Relaxed crystal structures

PtSb2 (Pnnm), relaxed in r2SCAN:
{"group": "Pnnm", "cell": {"a": 5.335, "b": 6.507, "c": 4.117}, "sites": [["Pt", "2a", 0, 0, 0], ["Sb", "4g", 0.2148, 0.3701, 0]]}
